Relaxed structures from a DFT study of a neutral Bi atom on Si's site in H-covered Si(001)-2×1

They can include metastable forms, forms that only their symmetry keeps from distorting, and reference structures, such as a clean host or a free molecule. Many lattices were held, and may come from another functional. Learned potentials proposed many of the starting structures, and made any amorphous part.

A slab (1 Bi, 48 H and 223 Si atoms, net moment 1 μB), relaxed in r2SCAN+rVV10 with the first 64 atoms held:
272
Lattice="15.3748 0 0 0 15.3748 0 0 0 32.5" pbc="T T F"
H 1.133 1.922 6
H 2.711 1.922 6
H 4.977 1.922 6
H 6.554 1.922 6
H 8.82 1.922 6
H 10.398 1.922 6
H 12.664 1.922 6
H 14.242 1.922 6
H 1.133 5.766 6
H 2.711 5.766 6
H 4.977 5.766 6
H 6.554 5.766 6
H 8.82 5.766 6
H 10.398 5.766 6
H 12.664 5.766 6
H 14.242 5.766 6
H 1.133 9.609 6
H 2.711 9.609 6
H 4.977 9.609 6
H 6.554 9.609 6
H 8.82 9.609 6
H 10.398 9.609 6
H 12.664 9.609 6
H 14.242 9.609 6
H 1.133 13.453 6
H 2.711 13.453 6
H 4.977 13.453 6
H 6.554 13.453 6
H 8.82 13.453 6
H 10.398 13.453 6
H 12.664 13.453 6
H 14.242 13.453 6
Si 0 1.922 6.968
Si 3.844 1.922 6.968
Si 7.687 1.922 6.968
Si 11.531 1.922 6.968
Si 0 5.766 6.968
Si 3.844 5.766 6.968
Si 7.687 5.766 6.968
Si 11.531 5.766 6.968
Si 0 9.609 6.968
Si 3.844 9.609 6.968
Si 7.687 9.609 6.968
Si 11.531 9.609 6.968
Si 0 13.453 6.968
Si 3.844 13.453 6.968
Si 7.687 13.453 6.968
Si 11.531 13.453 6.968
Si 0 0 8.327
Si 3.844 0 8.327
Si 7.687 0 8.327
Si 11.531 0 8.327
Si 0 3.844 8.327
Si 3.844 3.844 8.327
Si 7.687 3.844 8.327
Si 11.531 3.844 8.327
Si 0 7.687 8.327
Si 3.844 7.687 8.327
Si 7.687 7.687 8.327
Si 11.531 7.687 8.327
Si 0 11.531 8.327
Si 3.844 11.531 8.327
Si 7.687 11.531 8.327
Si 11.531 11.531 8.327
Si 1.922 0.002 9.677
Si 5.765 0 9.686
Si 9.609 0.001 9.679
Si 13.453 0.001 9.686
Si 1.922 3.844 9.679
Si 5.765 3.844 9.686
Si 9.609 3.844 9.68
Si 13.453 3.844 9.686
Si 1.922 7.687 9.679
Si 5.765 7.687 9.686
Si 9.609 7.687 9.68
Si 13.453 7.688 9.686
Si 1.922 11.529 9.677
Si 5.765 11.531 9.686
Si 9.609 11.531 9.679
Si 13.453 11.531 9.686
Si 1.923 1.923 11.033
Si 5.764 1.922 11.046
Si 9.61 1.922 11.035
Si 13.455 1.922 11.046
Si 1.923 5.766 11.032
Si 5.765 5.766 11.046
Si 9.61 5.766 11.034
Si 13.455 5.765 11.045
Si 1.923 9.609 11.033
Si 5.764 9.609 11.045
Si 9.61 9.609 11.034
Si 13.455 9.61 11.045
Si 1.922 13.453 11.024
Si 5.764 13.453 11.044
Si 9.61 13.453 11.032
Si 13.454 13.453 11.045
Si 0.009 1.923 12.398
Si 3.836 1.923 12.398
Si 7.694 1.923 12.397
Si 11.525 1.922 12.397
Si 0.009 5.765 12.397
Si 3.836 5.766 12.397
Si 7.694 5.767 12.397
Si 11.526 5.765 12.396
Si 0.009 9.609 12.398
Si 3.836 9.609 12.398
Si 7.694 9.61 12.397
Si 11.525 9.61 12.397
Si 0.013 13.453 12.389
Si 3.832 13.453 12.389
Si 7.695 13.454 12.394
Si 11.524 13.453 12.394
Si 0.017 11.535 13.75
Si 3.827 11.534 13.75
Si 0.018 15.371 13.75
Si 3.827 15.371 13.75
Si 7.698 0 13.753
Si 11.521 -0.001 13.753
Si 0.014 3.845 13.756
Si 3.832 3.845 13.757
Si 7.698 3.845 13.755
Si 11.523 3.844 13.754
Si 0.014 7.686 13.756
Si 3.832 7.687 13.757
Si 7.698 7.688 13.755
Si 11.522 7.687 13.754
Si 7.698 11.533 13.753
Si 11.521 11.533 13.753
Si 1.922 0 15.138
Si 9.609 0 15.134
Si 1.923 3.845 15.141
Si 5.765 3.845 15.09
Si 9.611 3.843 15.132
Si 13.455 3.844 15.089
Si 1.922 7.685 15.141
Si 5.765 7.689 15.09
Si 9.61 7.691 15.132
Si 13.456 7.688 15.089
Si 1.922 11.529 15.138
Si 5.759 11.54 15.079
Si 9.61 11.533 15.133
Si 13.46 11.538 15.08
Si 5.759 15.368 15.079
Si 13.46 15.367 15.079
Si 5.753 1.913 16.422
Si 13.468 1.911 16.423
Si 5.766 5.767 16.442
Si 13.456 5.766 16.441
Si 5.752 9.621 16.423
Si 13.467 9.619 16.423
Si 5.763 13.454 16.438
Si 13.457 13.453 16.438
Si 1.923 1.923 16.508
Si 9.611 1.923 16.501
Si 1.923 5.765 16.51
Si 9.612 5.767 16.498
Si 1.922 9.607 16.508
Si 9.61 9.611 16.501
Si 1.924 13.452 16.503
Si 9.61 13.454 16.503
Si 3.88 1.924 17.832
Si 7.64 1.905 17.808
Si 11.581 1.905 17.808
Si 15.341 1.92 17.832
Si 3.881 5.767 17.837
Si 7.658 5.768 17.828
Si 11.565 5.767 17.828
Si 15.338 5.765 17.837
Si 3.878 9.611 17.832
Si 7.64 9.628 17.808
Si 11.58 9.629 17.808
Si 15.34 9.607 17.833
Si 3.879 13.454 17.831
Si 7.651 13.454 17.828
Si 11.569 13.454 17.827
Si 15.342 13.452 17.83
Si 3.892 0.001 19.189
Si 7.637 -0.001 19.188
Si 3.898 3.846 19.196
Si 7.605 3.826 19.156
Si 11.62 3.826 19.155
Si 15.323 3.842 19.194
Si 3.896 7.688 19.194
Si 7.602 7.707 19.156
Si 11.617 7.708 19.156
Si 15.322 7.685 19.197
Si 3.892 11.533 19.19
Si 7.636 11.534 19.188
Si 11.584 11.535 19.189
Si 15.328 11.53 19.189
Si 11.584 15.373 19.188
Si 15.328 15.373 19.189
Si 9.613 3.612 20.294
Si 9.609 7.921 20.294
Si 1.922 0 20.448
Si 1.923 3.839 20.446
Si 1.922 7.692 20.447
Si 1.923 11.53 20.449
Si 9.61 11.559 20.442
Si 9.61 15.349 20.442
Si 5.764 11.536 20.643
Si 13.455 11.534 20.644
Si 5.766 15.373 20.644
Si 13.456 15.371 20.643
Si 5.769 3.847 20.66
Si 13.451 3.847 20.66
Si 5.769 7.685 20.66
Si 13.45 7.685 20.661
Si 1.922 1.92 21.769
Si 9.612 1.862 21.785
Si 1.923 5.765 21.757
Bi 9.612 5.766 21.79
Si 1.922 9.61 21.769
Si 9.609 9.672 21.785
Si 1.921 13.452 21.769
Si 9.608 13.454 21.775
Si 5.763 1.918 22.043
Si 13.456 1.917 22.042
Si 5.763 9.615 22.043
Si 13.456 9.615 22.044
Si 5.763 13.454 22.042
Si 13.456 13.453 22.042
Si 5.748 5.767 22.071
Si 13.473 5.765 22.072
Si 0.115 1.921 23.271
Si 3.729 1.922 23.271
Si 7.799 1.92 23.272
Si 11.423 1.917 23.275
Si 0.136 5.767 23.27
Si 3.711 5.765 23.271
Si 0.115 9.611 23.272
Si 3.729 9.612 23.271
Si 7.798 9.616 23.274
Si 11.421 9.615 23.274
Si 0.113 13.454 23.271
Si 3.73 13.453 23.27
Si 7.796 13.456 23.271
Si 11.422 13.452 23.27
Si 7.612 5.768 23.548
Si 11.611 5.765 23.55
Si 0.719 0 24.49
Si 3.124 0 24.489
Si 8.408 -0.001 24.49
Si 0.719 3.841 24.491
Si 3.122 3.84 24.492
Si 0.722 7.692 24.491
Si 3.125 7.691 24.49
Si 0.72 11.533 24.49
Si 3.125 11.532 24.489
Si 8.405 11.537 24.491
Si 10.809 11.536 24.49
Si 10.812 15.37 24.491
Si 8.405 3.793 24.565
Si 10.818 3.79 24.567
Si 8.403 7.743 24.566
Si 10.817 7.741 24.565
H 0.183 0.003 25.883
H 3.661 0.001 25.882
H 7.871 0.01 25.882
H 11.348 0.002 25.884
H 0.177 3.849 25.882
H 3.664 3.845 25.883
H 0.181 7.685 25.882
H 3.666 7.684 25.882
H 0.184 11.532 25.883
H 3.662 11.53 25.882
H 7.869 11.53 25.884
H 11.347 11.526 25.883
H 7.913 3.676 25.97
H 11.309 3.673 25.973
H 7.911 7.859 25.971
H 11.306 7.858 25.971

A slab (1 Bi, 48 H and 223 Si atoms, net moment 1 μB), relaxed in r2SCAN+rVV10 with the first 64 atoms held:
272
Lattice="15.3748 0 0 0 15.3748 0 0 0 32.5" pbc="T T F"
H 1.133 1.922 6
H 2.711 1.922 6
H 4.977 1.922 6
H 6.554 1.922 6
H 8.82 1.922 6
H 10.398 1.922 6
H 12.664 1.922 6
H 14.242 1.922 6
H 1.133 5.766 6
H 2.711 5.766 6
H 4.977 5.766 6
H 6.554 5.766 6
H 8.82 5.766 6
H 10.398 5.766 6
H 12.664 5.766 6
H 14.242 5.766 6
H 1.133 9.609 6
H 2.711 9.609 6
H 4.977 9.609 6
H 6.554 9.609 6
H 8.82 9.609 6
H 10.398 9.609 6
H 12.664 9.609 6
H 14.242 9.609 6
H 1.133 13.453 6
H 2.711 13.453 6
H 4.977 13.453 6
H 6.554 13.453 6
H 8.82 13.453 6
H 10.398 13.453 6
H 12.664 13.453 6
H 14.242 13.453 6
Si 0 1.922 6.968
Si 3.844 1.922 6.968
Si 7.687 1.922 6.968
Si 11.531 1.922 6.968
Si 0 5.766 6.968
Si 3.844 5.766 6.968
Si 7.687 5.766 6.968
Si 11.531 5.766 6.968
Si 0 9.609 6.968
Si 3.844 9.609 6.968
Si 7.687 9.609 6.968
Si 11.531 9.609 6.968
Si 0 13.453 6.968
Si 3.844 13.453 6.968
Si 7.687 13.453 6.968
Si 11.531 13.453 6.968
Si 0 0 8.327
Si 3.844 0 8.327
Si 7.687 0 8.327
Si 11.531 0 8.327
Si 0 3.844 8.327
Si 3.844 3.844 8.327
Si 7.687 3.844 8.327
Si 11.531 3.844 8.327
Si 0 7.687 8.327
Si 3.844 7.687 8.327
Si 7.687 7.687 8.327
Si 11.531 7.687 8.327
Si 0 11.531 8.327
Si 3.844 11.531 8.327
Si 7.687 11.531 8.327
Si 11.531 11.531 8.327
Si 1.922 0.001 9.679
Si 5.765 0 9.684
Si 9.609 0 9.679
Si 13.453 0 9.678
Si 1.922 3.843 9.68
Si 5.766 3.843 9.686
Si 9.609 3.843 9.68
Si 13.453 3.843 9.685
Si 1.922 7.688 9.681
Si 5.766 7.687 9.686
Si 9.609 7.688 9.681
Si 13.453 7.687 9.685
Si 1.922 11.532 9.68
Si 5.765 11.532 9.686
Si 9.609 11.532 9.68
Si 13.453 11.532 9.685
Si 1.923 1.921 11.035
Si 5.766 1.92 11.045
Si 9.61 1.921 11.035
Si 13.454 1.917 11.039
Si 1.922 5.765 11.035
Si 5.766 5.765 11.045
Si 9.61 5.765 11.035
Si 13.453 5.765 11.044
Si 1.923 9.61 11.035
Si 5.766 9.61 11.045
Si 9.61 9.61 11.035
Si 13.453 9.609 11.044
Si 1.923 13.455 11.035
Si 5.766 13.455 11.045
Si 9.609 13.454 11.035
Si 13.453 13.458 11.039
Si 0.003 1.917 12.392
Si 3.839 1.92 12.398
Si 7.694 1.919 12.398
Si 11.529 1.916 12.392
Si 0.006 5.765 12.397
Si 3.839 5.765 12.397
Si 7.694 5.764 12.397
Si 11.526 5.765 12.396
Si 0.006 9.61 12.396
Si 3.838 9.611 12.398
Si 7.694 9.61 12.397
Si 11.526 9.611 12.397
Si 0.003 13.459 12.392
Si 3.838 13.455 12.398
Si 7.693 13.455 12.398
Si 11.529 13.459 12.392
Si 0.004 3.837 13.745
Si 11.529 3.837 13.744
Si 0.004 11.539 13.744
Si 11.529 11.539 13.745
Si 0.012 0 13.758
Si 3.835 0.001 13.759
Si 7.696 0 13.759
Si 11.52 0 13.758
Si 3.835 3.842 13.753
Si 7.699 3.841 13.753
Si 0.011 7.688 13.754
Si 3.834 7.688 13.753
Si 7.699 7.687 13.753
Si 11.523 7.688 13.754
Si 3.834 11.534 13.753
Si 7.698 11.533 13.753
Si 1.924 0.001 15.141
Si 5.766 0 15.098
Si 9.607 0 15.14
Si 13.453 0.001 15.094
Si 1.914 3.831 15.118
Si 5.767 3.841 15.092
Si 9.62 3.83 15.119
Si 13.454 3.844 15.091
Si 1.924 7.688 15.134
Si 5.767 7.688 15.089
Si 9.61 7.687 15.134
Si 13.454 7.688 15.094
Si 1.913 11.545 15.119
Si 5.766 11.535 15.091
Si 9.62 11.545 15.118
Si 13.454 11.533 15.091
Si 5.767 1.924 16.45
Si 13.454 1.924 16.443
Si 5.767 5.764 16.437
Si 13.455 5.765 16.444
Si 5.766 9.612 16.437
Si 13.454 9.612 16.443
Si 5.767 13.451 16.449
Si 13.454 13.452 16.443
Si 1.927 1.924 16.506
Si 9.608 1.922 16.506
Si 9.628 5.75 16.481
Si 1.907 5.75 16.481
Si 1.905 9.626 16.481
Si 9.628 9.625 16.481
Si 1.926 13.454 16.506
Si 9.608 13.452 16.506
Si 3.88 1.923 17.842
Si 7.654 1.92 17.84
Si 11.563 1.923 17.831
Si 15.346 1.924 17.829
Si 3.858 5.727 17.794
Si 7.677 5.725 17.793
Si 11.565 5.765 17.833
Si 15.345 5.766 17.833
Si 7.676 9.649 17.793
Si 11.564 9.609 17.833
Si 15.343 9.611 17.833
Si 3.857 9.651 17.793
Si 3.88 13.455 17.84
Si 7.653 13.453 17.841
Si 11.563 13.452 17.83
Si 15.346 13.452 17.831
Si 3.681 7.689 19.026
Si 7.855 7.686 19.024
Si 3.896 0.001 19.202
Si 11.575 0 19.185
Si 15.334 0 19.183
Si 3.894 3.843 19.205
Si 7.64 3.841 19.203
Si 11.581 3.844 19.191
Si 15.329 3.845 19.19
Si 11.598 7.687 19.195
Si 15.313 7.688 19.195
Si 3.895 11.534 19.202
Si 7.641 11.533 19.204
Si 11.581 11.53 19.19
Si 15.33 11.531 19.191
Si 7.638 15.373 19.202
Si 1.923 0.001 20.453
Si 9.611 -0.001 20.454
Si 1.921 3.843 20.456
Si 9.613 3.841 20.455
Si 1.88 7.69 20.476
Si 9.655 7.688 20.475
Si 1.923 11.534 20.456
Si 9.615 11.534 20.455
Si 13.455 0.001 20.626
Si 13.455 3.846 20.644
Si 13.455 7.688 20.648
Si 13.455 11.532 20.644
Si 5.767 0 20.667
Si 5.768 3.803 20.669
Bi 5.768 7.687 20.69
Si 5.767 11.572 20.669
Si 1.922 1.923 21.775
Si 9.615 1.921 21.776
Si 1.93 5.758 21.787
Si 9.604 5.756 21.787
Si 1.932 9.621 21.788
Si 9.605 9.619 21.787
Si 1.922 13.455 21.775
Si 9.615 13.453 21.777
Si 13.456 1.915 22.024
Si 13.456 5.767 22.04
Si 13.455 9.61 22.039
Si 13.456 13.461 22.024
Si 5.769 1.907 22.075
Si 5.768 13.468 22.075
Si 5.767 5.531 22.269
Si 5.768 9.844 22.268
Si 0.102 1.916 23.261
Si 3.719 1.926 23.291
Si 7.819 1.925 23.291
Si 11.436 1.914 23.261
Si 0.109 5.764 23.277
Si 11.427 5.762 23.276
Si 0.109 9.615 23.277
Si 11.427 9.613 23.276
Si 0.101 13.462 23.261
Si 3.719 13.452 23.291
Si 7.818 13.451 23.292
Si 11.436 13.461 23.262
Si 3.691 5.732 23.353
Si 7.845 5.73 23.354
Si 3.692 9.645 23.354
Si 7.845 9.644 23.353
Si 0.704 0.002 24.489
Si 3.109 0.002 24.5
Si 8.428 0 24.501
Si 10.832 0 24.49
Si 0.667 3.829 24.503
Si 3.064 3.811 24.55
Si 10.872 3.828 24.502
Si 0.705 7.69 24.501
Si 3.112 7.689 24.534
Si 8.424 7.687 24.533
Si 10.83 7.687 24.5
Si 0.667 11.55 24.503
Si 10.871 11.548 24.503
Si 3.064 11.567 24.55
Si 8.475 3.81 24.55
Si 8.475 11.565 24.55
H 0.156 0.003 25.878
H 3.639 0.001 25.895
H 7.898 0.002 25.897
H 11.38 0 25.879
H 0.091 3.827 25.88
H 3.595 3.797 25.944
H 7.944 3.798 25.945
H 11.447 3.824 25.88
H 0.154 7.69 25.889
H 3.634 7.687 25.932
H 7.901 7.688 25.931
H 11.381 7.686 25.888
H 11.447 11.548 25.88
H 0.092 11.554 25.881
H 3.595 11.579 25.944
H 7.944 11.578 25.945

A slab (1 Bi, 48 H and 223 Si atoms, net moment 1 μB), relaxed in r2SCAN+rVV10 with the first 64 atoms held:
272
Lattice="15.3748 0 0 0 15.3748 0 0 0 32.5" pbc="T T F"
H 1.133 1.922 6
H 2.711 1.922 6
H 4.977 1.922 6
H 6.554 1.922 6
H 8.82 1.922 6
H 10.398 1.922 6
H 12.664 1.922 6
H 14.242 1.922 6
H 1.133 5.766 6
H 2.711 5.766 6
H 4.977 5.766 6
H 6.554 5.766 6
H 8.82 5.766 6
H 10.398 5.766 6
H 12.664 5.766 6
H 14.242 5.766 6
H 1.133 9.609 6
H 2.711 9.609 6
H 4.977 9.609 6
H 6.554 9.609 6
H 8.82 9.609 6
H 10.398 9.609 6
H 12.664 9.609 6
H 14.242 9.609 6
H 1.133 13.453 6
H 2.711 13.453 6
H 4.977 13.453 6
H 6.554 13.453 6
H 8.82 13.453 6
H 10.398 13.453 6
H 12.664 13.453 6
H 14.242 13.453 6
Si 0 1.922 6.968
Si 3.844 1.922 6.968
Si 7.687 1.922 6.968
Si 11.531 1.922 6.968
Si 0 5.766 6.968
Si 3.844 5.766 6.968
Si 7.687 5.766 6.968
Si 11.531 5.766 6.968
Si 0 9.609 6.968
Si 3.844 9.609 6.968
Si 7.687 9.609 6.968
Si 11.531 9.609 6.968
Si 0 13.453 6.968
Si 3.844 13.453 6.968
Si 7.687 13.453 6.968
Si 11.531 13.453 6.968
Si 0 0 8.327
Si 3.844 0 8.327
Si 7.687 0 8.327
Si 11.531 0 8.327
Si 0 3.844 8.327
Si 3.844 3.844 8.327
Si 7.687 3.844 8.327
Si 11.531 3.844 8.327
Si 0 7.687 8.327
Si 3.844 7.687 8.327
Si 7.687 7.687 8.327
Si 11.531 7.687 8.327
Si 0 11.531 8.327
Si 3.844 11.531 8.327
Si 7.687 11.531 8.327
Si 11.531 11.531 8.327
Si 1.922 0 9.673
Si 5.766 0 9.685
Si 9.609 0 9.678
Si 13.453 0 9.685
Si 1.922 3.844 9.678
Si 5.765 3.843 9.686
Si 9.609 3.843 9.68
Si 13.453 3.843 9.686
Si 1.922 7.687 9.678
Si 5.765 7.687 9.686
Si 9.609 7.688 9.68
Si 13.453 7.687 9.687
Si 1.922 11.531 9.678
Si 5.765 11.531 9.686
Si 9.609 11.532 9.68
Si 13.453 11.532 9.686
Si 1.923 1.918 11.026
Si 5.766 1.922 11.046
Si 9.61 1.921 11.034
Si 13.453 1.92 11.045
Si 1.922 5.766 11.032
Si 5.765 5.765 11.046
Si 9.609 5.765 11.035
Si 13.454 5.765 11.046
Si 1.922 9.609 11.032
Si 5.764 9.609 11.046
Si 9.609 9.61 11.035
Si 13.453 9.61 11.046
Si 1.922 13.456 11.027
Si 5.766 13.454 11.045
Si 9.609 13.454 11.034
Si 13.452 13.453 11.046
Si 0.011 1.917 12.391
Si 3.833 1.917 12.391
Si 7.696 1.921 12.398
Si 11.524 1.92 12.397
Si 0.009 5.766 12.396
Si 3.835 5.765 12.397
Si 7.695 5.765 12.398
Si 11.524 5.764 12.398
Si 0.008 9.61 12.396
Si 3.835 9.609 12.396
Si 7.694 9.61 12.398
Si 11.524 9.61 12.398
Si 0.011 13.458 12.391
Si 3.833 13.457 12.392
Si 7.695 13.455 12.397
Si 11.523 13.454 12.398
Si 0.02 3.837 13.744
Si 3.825 3.837 13.745
Si 0.018 11.538 13.745
Si 3.823 11.537 13.745
Si 0.012 0 13.755
Si 3.832 0 13.756
Si 7.699 0 13.757
Si 11.519 -0.001 13.757
Si 7.699 3.842 13.754
Si 11.521 3.841 13.753
Si 0.013 7.688 13.755
Si 3.83 7.687 13.755
Si 7.696 7.688 13.754
Si 11.522 7.687 13.754
Si 7.697 11.533 13.753
Si 11.518 11.533 13.754
Si 1.921 0 15.138
Si 5.765 0 15.092
Si 9.608 -0.001 15.139
Si 13.453 0 15.091
Si 1.922 3.841 15.138
Si 5.756 3.829 15.073
Si 9.611 3.841 15.138
Si 13.464 3.83 15.073
Si 1.922 7.688 15.143
Si 5.763 7.687 15.09
Si 9.609 7.687 15.134
Si 13.455 7.688 15.09
Si 1.92 11.533 15.138
Si 5.754 11.545 15.074
Si 9.606 11.531 15.138
Si 13.462 11.546 15.073
Si 5.763 1.92 16.441
Si 13.455 1.92 16.44
Si 5.744 5.749 16.417
Si 13.474 5.749 16.417
Si 5.742 9.625 16.417
Si 13.472 9.626 16.417
Si 5.762 13.454 16.441
Si 13.454 13.455 16.44
Si 1.922 1.922 16.508
Si 9.609 1.923 16.509
Si 1.922 5.763 16.509
Si 9.61 5.766 16.505
Si 1.92 9.612 16.51
Si 9.607 9.607 16.505
Si 9.608 13.45 16.509
Si 1.921 13.453 16.508
Si 3.877 1.921 17.835
Si 7.652 1.92 17.833
Si 11.567 1.921 17.831
Si 15.34 1.919 17.835
Si 7.629 5.729 17.797
Si 11.589 5.73 17.797
Si 3.878 5.764 17.837
Si 15.341 5.761 17.836
Si 3.875 9.614 17.836
Si 7.627 9.643 17.797
Si 11.587 9.645 17.797
Si 15.338 9.611 17.836
Si 3.876 13.455 17.835
Si 7.65 13.453 17.832
Si 11.565 13.455 17.832
Si 15.339 13.453 17.834
Si 7.393 7.686 19.049
Si 11.822 7.688 19.048
Si 3.892 0.001 19.195
Si 7.635 -0.001 19.193
Si 11.58 0 19.193
Si 15.324 -0.002 19.195
Si 3.889 3.843 19.195
Si 7.629 3.838 19.197
Si 11.587 3.84 19.196
Si 15.327 3.84 19.194
Si 3.873 7.689 19.195
Si 15.341 7.686 19.194
Si 3.887 11.535 19.195
Si 7.628 11.534 19.197
Si 11.586 11.537 19.196
Si 15.325 11.532 19.195
Si 9.607 0 20.448
Si 9.608 3.789 20.44
Bi 9.607 7.687 20.444
Si 9.606 11.586 20.44
Si 1.92 -0.001 20.453
Si 1.921 3.841 20.455
Si 1.919 7.687 20.46
Si 1.919 11.533 20.455
Si 5.765 0 20.653
Si 13.45 0 20.653
Si 5.759 3.839 20.656
Si 13.456 3.838 20.656
Si 5.71 7.689 20.685
Si 13.504 7.685 20.685
Si 5.758 11.536 20.656
Si 13.455 11.537 20.655
Si 1.92 1.92 21.775
Si 9.608 1.9 21.781
Si 1.92 5.762 21.775
Si 1.918 9.612 21.776
Si 1.919 13.454 21.776
Si 9.607 13.475 21.781
Si 9.608 5.545 21.936
Si 9.605 9.83 21.936
Si 5.763 1.919 22.054
Si 13.452 1.919 22.054
Si 13.455 5.75 22.066
Si 5.756 5.751 22.064
Si 5.757 9.624 22.067
Si 13.455 9.624 22.063
Si 5.762 13.456 22.054
Si 13.45 13.456 22.053
Si 0.113 1.921 23.278
Si 3.728 1.919 23.278
Si 7.799 1.921 23.282
Si 11.415 1.919 23.282
Si 0.118 5.762 23.284
Si 3.72 5.762 23.285
Si 0.115 9.613 23.284
Si 3.718 9.612 23.285
Si 0.11 13.455 23.278
Si 3.726 13.453 23.279
Si 7.798 13.456 23.281
Si 11.415 13.454 23.282
Si 7.762 5.731 23.353
Si 11.451 5.727 23.358
Si 7.761 9.647 23.356
Si 11.45 9.644 23.354
Si 0.716 0 24.499
Si 3.12 -0.001 24.499
Si 8.403 0.001 24.499
Si 10.809 -0.001 24.499
Si 0.718 3.839 24.503
Si 3.122 3.837 24.503
Si 0.714 7.688 24.501
Si 3.119 7.687 24.501
Si 8.403 7.688 24.507
Si 10.807 7.686 24.507
Si 0.713 11.537 24.502
Si 3.117 11.535 24.503
Si 8.397 3.808 24.563
Si 10.812 3.805 24.563
Si 8.4 11.57 24.562
Si 10.815 11.568 24.563
H 0.178 0.003 25.892
H 7.866 0.001 25.892
H 11.345 0 25.893
H 0.177 3.84 25.894
H 3.663 3.837 25.894
H 0.176 7.688 25.893
H 3.657 7.687 25.894
H 7.891 7.688 25.909
H 11.318 7.687 25.91
H 0.172 11.537 25.894
H 3.658 11.534 25.895
H 3.658 15.373 25.892
H 11.346 3.741 25.956
H 7.861 3.751 25.956
H 7.865 11.633 25.955
H 11.349 11.626 25.957
